Relaxed structures: Pm-3m BaZrO3(110) on R-3 MgTiO3(10-14)

3 cells of BaZrO3(110) on 2 of MgTiO3(10-14), with [1-11] along [20-2-1]; the film is strained by +2.2% and −1.8% in the plane and −0.1% along its normal. The learned potential PET-MAD placed the film on the substrate, for up to three pairs of terminations. DFT then relaxed up to 6 Å on each side of the interface, with the rest of the substrate held and the rest of the film rigid, and the same atoms of each slab alone.

The interface (21 Ba, 28 Mg, 147 O, 28 Ti and 21 Zr atoms), relaxed in r2SCAN+rVV10:
245
Lattice="0 7.4233 0 -10.0892 0 0 0 0 53.76" pbc="T T F"
O -8.579 0.132 7.193
O -3.534 0.132 7.193
O -5.856 1.174 7.842
O -0.811 1.174 7.842
O -9.465 4.9 7.867
O -4.421 4.9 7.867
Ti -9.931 6.671 8.169
Ti -4.887 6.671 8.169
Mg -10.001 2.909 8.311
Mg -4.956 2.909 8.311
Ti -7.486 0.723 8.49
Ti -2.441 0.723 8.49
Mg -7.674 4.56 8.755
Mg -2.629 4.56 8.755
O -6.701 6.304 8.807
O -1.656 6.304 8.807
O -8.159 2.525 8.866
O -3.114 2.525 8.866
O -9.086 7.198 9.691
O -4.042 7.198 9.691
O -6.032 3.638 9.835
O -0.987 3.638 9.835
O -6.852 0.958 10.567
O -1.808 0.958 10.567
O -8.406 4.57 10.637
O -3.361 4.57 10.637
Ti -7.547 2.631 10.877
Ti -2.502 2.631 10.877
Mg -7.547 6.423 10.883
Mg -2.502 6.423 10.883
Mg -10.078 0.454 11.328
Mg -5.033 0.454 11.328
Ti -5.044 4.191 11.331
Ti 0.001 4.191 11.331
O -9.237 2.289 11.594
O -4.193 2.289 11.594
O -5.742 5.884 11.654
O -0.697 5.884 11.654
O -6.574 3.225 12.366
O -1.529 3.225 12.366
O -8.551 7.025 12.548
O -3.506 7.025 12.548
O -5.886 0.549 13.296
O -0.842 0.549 13.296
O -9.393 4.377 13.283
O -4.348 4.377 13.283
Mg -5.045 2.377 13.598
Mg 0 2.377 13.598
Ti -5.045 6.082 13.607
Ti 0 6.082 13.607
Ti -7.567 0.181 14.028
Ti -2.522 0.181 14.028
Mg -7.567 3.886 14.037
Mg -2.522 3.886 14.037
O -6.725 5.715 14.339
O -1.681 5.715 14.339
O -8.264 1.886 14.352
O -3.219 1.886 14.352
O -9.105 6.661 15.087
O -4.061 6.661 15.087
O -6.029 3.03 15.256
O -0.984 3.03 15.256
O -6.87 0.382 15.991
O -1.826 0.382 15.991
O -8.409 3.977 16.004
O -3.364 3.977 16.004
Ti -7.567 2.087 16.315
Ti -2.522 2.087 16.315
Mg -7.567 5.805 16.306
Mg -2.522 5.805 16.306
Ti -5.045 3.61 16.736
Ti 0 3.61 16.736
Mg -5.045 7.314 16.745
Mg 0 7.314 16.745
O -9.247 1.719 17.047
O -4.203 1.719 17.047
O -5.741 5.314 17.06
O -0.697 5.314 17.06
O -6.583 2.666 17.795
O -1.538 2.666 17.795
O -8.551 6.458 17.964
O -3.506 6.458 17.964
O -9.393 3.81 18.699
O -4.348 3.81 18.699
O -5.886 7.405 18.712
O -0.842 7.405 18.712
Mg -5.045 1.81 19.015
Mg 0 1.81 19.015
Ti -5.045 5.515 19.023
Ti 0 5.515 19.023
Ti -7.567 7.038 19.444
Ti -2.522 7.038 19.444
Mg -7.567 3.319 19.453
Mg -2.522 3.319 19.453
O -8.264 1.319 19.768
O -3.219 1.319 19.768
O -6.725 5.147 19.756
O -1.681 5.147 19.756
O -9.108 6.102 20.492
O -4.072 6.094 20.508
O -6.019 2.454 20.686
O -0.99 2.466 20.659
O -8.413 3.431 21.415
O -3.374 3.386 21.421
O -6.867 7.235 21.434
O -1.844 7.239 21.404
Ti -7.563 1.514 21.709
Ti -2.562 1.508 21.742
Mg -2.545 5.227 21.707
Mg -7.571 5.248 21.751
Ti -0.002 3.034 22.106
Mg -0.001 6.793 22.136
Ti -5.05 3.073 22.181
Mg -5.047 6.717 22.241
O -9.265 1.196 22.387
O -5.737 4.739 22.48
O -0.731 4.735 22.474
O -4.166 1.1 22.558
O -6.555 2.08 23.178
O -1.57 2.107 23.212
O -3.546 5.843 23.429
O -8.594 5.939 23.373
O -9.388 3.247 24.099
O -4.294 3.176 24.126
O -0.83 6.922 24.084
Ti -9.924 4.983 24.331
O -5.806 6.856 24.387
Mg -5.159 1.338 24.503
Mg -0.092 1.332 24.475
Ti -5.153 4.88 24.607
Ti -2.386 6.31 24.747
Mg -7.524 2.729 24.769
Mg -2.412 2.93 24.826
O -8.369 0.886 25.028
O -6.84 4.572 24.97
Ti -7.609 6.656 25.022
O -1.637 4.696 25.207
O -9.149 5.405 25.903
O -1.11 2.015 26.107
O -6.049 2.106 26.142
O -2.994 7.336 26.089
O -4.409 4.77 26.288
O -7.277 6.874 26.794
Zr -1.819 0.901 27.673
Zr -5.308 3.267 27.651
Ba -8.513 1.818 27.774
O -3.527 2.173 27.816
O -0.201 7.039 27.848
Ba -5.064 7.053 27.809
Ba -1.93 4.518 27.89
Zr -8.578 5.718 27.896
O -7.098 4.264 27.999
O -6.041 1.927 29.168
O -1.046 2.064 29.195
O -9.609 4.469 29.155
O -4.439 4.551 29.213
O -2.707 6.973 29.172
O -7.872 6.922 29.39
Zr -6.906 0.793 30.73
O -8.586 2.063 30.685
Ba -3.569 2.058 30.667
Zr -0.193 3.265 30.724
Ba -6.884 4.488 30.731
O -1.901 4.492 30.741
Zr -3.564 5.752 30.703
O -5.235 6.99 30.745
Ba -0.235 7.005 30.718
O -6.083 2.038 32.191
O -1.038 2.038 32.191
O -9.446 4.513 32.191
O -4.402 4.513 32.191
O -7.764 6.987 32.191
O -2.72 6.987 32.191
Zr -1.879 0.801 33.673
Ba -8.605 2.038 33.673
O -3.561 2.038 33.673
Zr -5.242 3.275 33.673
O -6.924 4.513 33.673
Ba -1.879 4.513 33.673
Zr -8.605 5.75 33.673
Ba -5.242 6.987 33.673
O -0.198 6.987 33.673
O -6.083 2.038 35.155
O -1.038 2.038 35.155
O -9.446 4.513 35.155
O -4.402 4.513 35.155
O -7.764 6.987 35.155
O -2.72 6.987 35.155
Zr -6.924 0.801 36.637
O -8.605 2.038 36.637
Ba -3.561 2.038 36.637
Zr -0.198 3.275 36.637
Ba -6.924 4.513 36.637
O -1.879 4.513 36.637
Zr -3.561 5.75 36.637
O -5.242 6.987 36.637
Ba -0.198 6.987 36.637
O -6.083 2.038 38.118
O -1.038 2.038 38.118
O -9.446 4.513 38.118
O -4.402 4.513 38.118
O -7.764 6.987 38.118
O -2.72 6.987 38.118
Zr -1.879 0.801 39.6
Ba -8.605 2.038 39.6
O -3.561 2.038 39.6
Zr -5.242 3.275 39.6
O -6.924 4.513 39.6
Ba -1.879 4.513 39.6
Zr -8.605 5.75 39.6
Ba -5.242 6.987 39.6
O -0.198 6.987 39.6
O -6.083 2.038 41.082
O -1.038 2.038 41.082
O -9.446 4.513 41.082
O -4.402 4.513 41.082
O -7.764 6.987 41.082
O -2.72 6.987 41.082
Ba -3.564 2.053 42.531
Ba -6.927 4.527 42.531
Ba -0.201 7.002 42.531
Zr -6.901 0.832 42.578
O -8.614 2.017 42.579
Zr -0.175 3.307 42.578
O -1.887 4.492 42.579
Zr -3.538 5.781 42.578
O -5.251 6.966 42.579
O -1.14 1.883 43.865
O -4.503 4.358 43.865
O -7.866 6.832 43.865
O -6.145 1.904 44.178
O -9.508 4.378 44.178
O -2.782 6.853 44.178
Zr -1.75 0.999 45.509
Zr -5.113 3.473 45.509
Zr -8.476 5.947 45.509
O -3.659 1.892 45.645
Ba -8.545 2.073 45.582
O -7.022 4.366 45.645
Ba -1.819 4.547 45.582
O -0.296 6.84 45.645
Ba -5.182 7.022 45.582
O -0.829 2.299 46.578
O -4.191 4.774 46.578
O -7.555 7.248 46.578

The strained slab of Pm-3m BaZrO3(110) alone (21 Ba, 63 O and 21 Zr atoms), relaxed in r2SCAN+rVV10:
105
Lattice="0 7.4233 0 -10.0892 0 0 0 0 33.6" pbc="T T F"
O -0.824 2.286 6.865
O -4.187 4.761 6.865
O -7.55 7.235 6.865
O -3.652 1.89 7.8
Ba -8.536 2.072 7.844
O -7.014 4.365 7.8
Ba -1.81 4.546 7.844
O -0.288 6.839 7.8
Ba -5.173 7.02 7.844
Zr -1.746 0.992 7.936
Zr -5.109 3.466 7.936
Zr -8.472 5.941 7.936
O -6.136 1.905 9.259
O -9.499 4.379 9.259
O -2.773 6.854 9.259
O -1.133 1.882 9.579
O -4.496 4.357 9.579
O -7.859 6.831 9.579
Zr -6.891 0.829 10.859
O -8.602 2.019 10.863
Ba -3.555 2.055 10.907
Zr -0.165 3.304 10.859
Ba -6.918 4.53 10.907
O -1.876 4.493 10.862
Zr -3.528 5.778 10.859
O -5.239 6.968 10.862
Ba -0.192 7.004 10.907
O -6.072 2.038 12.355
O -1.028 2.038 12.355
O -9.435 4.513 12.355
O -4.391 4.513 12.355
O -7.754 6.987 12.355
O -2.709 6.987 12.355
Zr -1.869 0.801 13.837
Ba -8.595 2.038 13.837
O -3.55 2.038 13.837
Zr -5.232 3.275 13.837
O -6.913 4.513 13.837
Ba -1.869 4.513 13.837
Zr -8.595 5.75 13.837
Ba -5.232 6.987 13.837
O -0.187 6.987 13.837
O -6.072 2.038 15.319
O -1.028 2.038 15.319
O -9.435 4.513 15.319
O -4.391 4.513 15.319
O -7.754 6.987 15.319
O -2.709 6.987 15.319
Zr -6.913 0.801 16.8
O -8.595 2.038 16.8
Ba -3.55 2.038 16.8
Zr -0.187 3.275 16.8
Ba -6.913 4.513 16.8
O -1.869 4.513 16.8
Zr -3.55 5.75 16.8
O -5.232 6.987 16.8
Ba -0.187 6.987 16.8
O -6.072 2.038 18.282
O -1.028 2.038 18.282
O -9.435 4.513 18.282
O -4.391 4.513 18.282
O -7.754 6.987 18.282
O -2.709 6.987 18.282
Zr -1.869 0.801 19.764
Ba -8.595 2.038 19.764
O -3.55 2.038 19.764
Zr -5.232 3.275 19.764
O -6.913 4.513 19.764
Ba -1.869 4.513 19.764
Zr -8.595 5.75 19.764
Ba -5.232 6.987 19.764
O -0.187 6.987 19.764
O -6.072 2.038 21.246
O -1.028 2.038 21.246
O -9.435 4.513 21.246
O -4.391 4.513 21.246
O -7.754 6.987 21.246
O -2.709 6.987 21.246
Zr -6.89 0.832 22.742
O -8.603 2.017 22.743
Ba -3.553 2.053 22.695
Zr -0.164 3.307 22.742
Ba -6.917 4.527 22.695
O -1.877 4.492 22.743
Zr -3.527 5.781 22.742
O -5.24 6.966 22.743
Ba -0.191 7.002 22.695
O -1.129 1.883 24.028
O -4.492 4.358 24.028
O -7.855 6.832 24.028
O -6.134 1.904 24.341
O -9.497 4.378 24.341
O -2.771 6.853 24.341
Zr -1.74 0.999 25.673
Ba -8.534 2.073 25.746
Zr -5.103 3.473 25.673
Ba -1.808 4.547 25.746
Zr -8.466 5.947 25.673
Ba -5.171 7.022 25.746
O -3.649 1.892 25.809
O -7.012 4.366 25.809
O -0.286 6.84 25.809
O -0.818 2.299 26.742
O -4.181 4.774 26.742
O -7.544 7.248 26.742
